Relaxed structures from a DFT study of Bi on Se's site in free-standing monolayer 1T-PtSe2

They can include metastable forms and reference structures, such as a clean host or a free molecule. Learned potentials proposed many of the starting structures, and made any amorphous part.

A slab (BiPt25Se49, net moment 1 μB), relaxed in rev-vdW-DF2:
75
Lattice="18.5935 0 0 -9.2967 16.1024 0 0 0 19" pbc="T T F"
Se 3.801 4.346 7.942
Se 14.8 4.339 7.947
Se 9.295 13.857 7.944
Se 5.548 1.077 8.034
Se 9.287 1.077 8.01
Se 13.021 1.073 8.004
Se 7.449 4.282 8.007
Se 11.15 4.288 8.008
Se -1.858 7.514 8.002
Se 1.86 7.521 7.991
Se 5.597 7.519 7.976
Se 9.311 7.505 7.989
Se 13.016 7.523 8.006
Se -3.726 10.743 8.011
Se -0.008 10.743 7.991
Se 3.719 10.736 7.983
Se 7.443 10.716 7.977
Se 11.172 10.73 8.007
Se -5.595 13.978 8.035
Se -1.875 13.965 8.007
Se 1.85 13.961 7.991
Se 5.576 13.953 7.994
Se 1.797 1.108 8.122
Se 16.761 1.072 8.061
Se 0.013 4.278 8.054
Pt 7.426 0.005 9.339
Pt 11.153 0 9.325
Pt -1.863 3.227 9.333
Pt 5.576 3.233 9.339
Pt 9.299 3.217 9.342
Pt 13.023 3.222 9.326
Pt -3.717 6.438 9.325
Pt 7.447 6.439 9.312
Pt 11.162 6.437 9.327
Pt 0.009 6.452 9.332
Pt 3.735 6.464 9.309
Pt -5.574 9.66 9.341
Pt -1.86 9.666 9.325
Pt 1.858 9.67 9.312
Pt 5.582 9.659 9.304
Pt 9.303 9.653 9.313
Pt -3.728 12.89 9.34
Pt -0.008 12.888 9.321
Pt 3.712 12.88 9.313
Pt 7.427 12.855 9.312
Pt 11.147 12.874 9.341
Pt 5.577 16.09 9.336
Pt 3.696 0.012 9.383
Pt 1.878 3.271 9.393
Pt 9.266 16.058 9.401
Se 5.584 5.388 10.643
Se 0.004 8.604 10.647
Se 3.719 8.604 10.641
Se 7.439 8.586 10.633
Se 1.854 11.812 10.64
Se 5.563 11.798 10.643
Se 9.283 11.791 10.644
Se 3.708 15.019 10.648
Se 7.437 2.148 10.673
Se 11.167 2.141 10.663
Se 14.883 2.138 10.661
Se 3.732 2.17 10.698
Se -1.848 5.371 10.659
Se 1.891 5.425 10.664
Se 9.301 5.371 10.657
Se 13.023 5.365 10.657
Se -3.707 8.584 10.663
Se 11.156 8.582 10.656
Se -5.577 11.806 10.675
Se -1.861 11.812 10.651
Se -7.447 14.999 10.701
Se -3.72 15.03 10.674
Se -0.003 15.031 10.651
Se 7.404 14.969 10.668
Bi 0.026 2.128 11.058

A slab (BiPt25Se49, charge -1), relaxed in rev-vdW-DF2:
75
Lattice="18.5935 0 0 -9.2967 16.1024 0 0 0 19" pbc="T T F"
Se 5.57 1.076 8.045
Se 9.297 1.079 8.028
Se 13.024 1.076 8.045
Se 7.453 4.296 8.025
Se 11.141 4.296 8.025
Se 3.826 4.356 7.958
Se 14.767 4.356 7.958
Se -1.857 7.506 8.045
Se 1.857 7.506 8.045
Se 5.587 7.527 8.025
Se 9.297 7.514 8.018
Se 13.006 7.527 8.024
Se -3.723 10.732 8.028
Se 0 10.732 8.019
Se 3.723 10.732 8.028
Se 7.431 10.721 8.025
Se 11.162 10.721 8.024
Se 9.297 13.831 7.958
Se -5.584 13.961 8.044
Se -1.862 13.957 8.019
Se 1.862 13.957 8.019
Se 5.584 13.961 8.045
Se 1.822 1.095 8.142
Se 16.771 1.095 8.142
Se 0 4.251 8.142
Pt 7.441 6.443 9.346
Pt 11.152 6.443 9.346
Pt 9.297 9.657 9.346
Pt 0 12.882 9.343
Pt 3.719 0 9.389
Pt 7.438 -0.001 9.353
Pt 11.155 -0.001 9.353
Pt 14.874 0 9.388
Pt 1.907 3.248 9.417
Pt 5.597 3.225 9.358
Pt 9.297 3.222 9.357
Pt 12.996 3.225 9.358
Pt 16.686 3.248 9.417
Pt 0 6.442 9.389
Pt 3.732 6.455 9.358
Pt 14.861 6.455 9.358
Pt -1.859 9.663 9.353
Pt 1.859 9.663 9.353
Pt 5.58 9.661 9.357
Pt 13.014 9.661 9.357
Pt -3.717 12.882 9.353
Pt 3.717 12.882 9.353
Pt 7.432 12.863 9.358
Pt 11.161 12.863 9.358
Pt 9.297 16.048 9.416
Se 7.447 2.135 10.695
Se 11.147 2.135 10.695
Se 3.762 2.158 10.702
Se 14.831 2.158 10.702
Se -1.891 5.399 10.702
Se 1.891 5.399 10.702
Se 5.588 5.373 10.674
Se 9.297 5.368 10.678
Se 13.006 5.373 10.674
Se -3.713 8.602 10.695
Se 0 8.607 10.686
Se 3.713 8.602 10.695
Se 7.438 8.588 10.678
Se 11.156 8.588 10.678
Se -5.563 11.807 10.695
Se -1.854 11.811 10.673
Se 1.854 11.811 10.673
Se 5.563 11.807 10.695
Se 9.297 11.797 10.674
Se -7.426 14.986 10.702
Se -3.703 15.02 10.686
Se 0 15.023 10.673
Se 3.703 15.02 10.686
Se 7.426 14.986 10.702
Bi 0 2.147 11.042
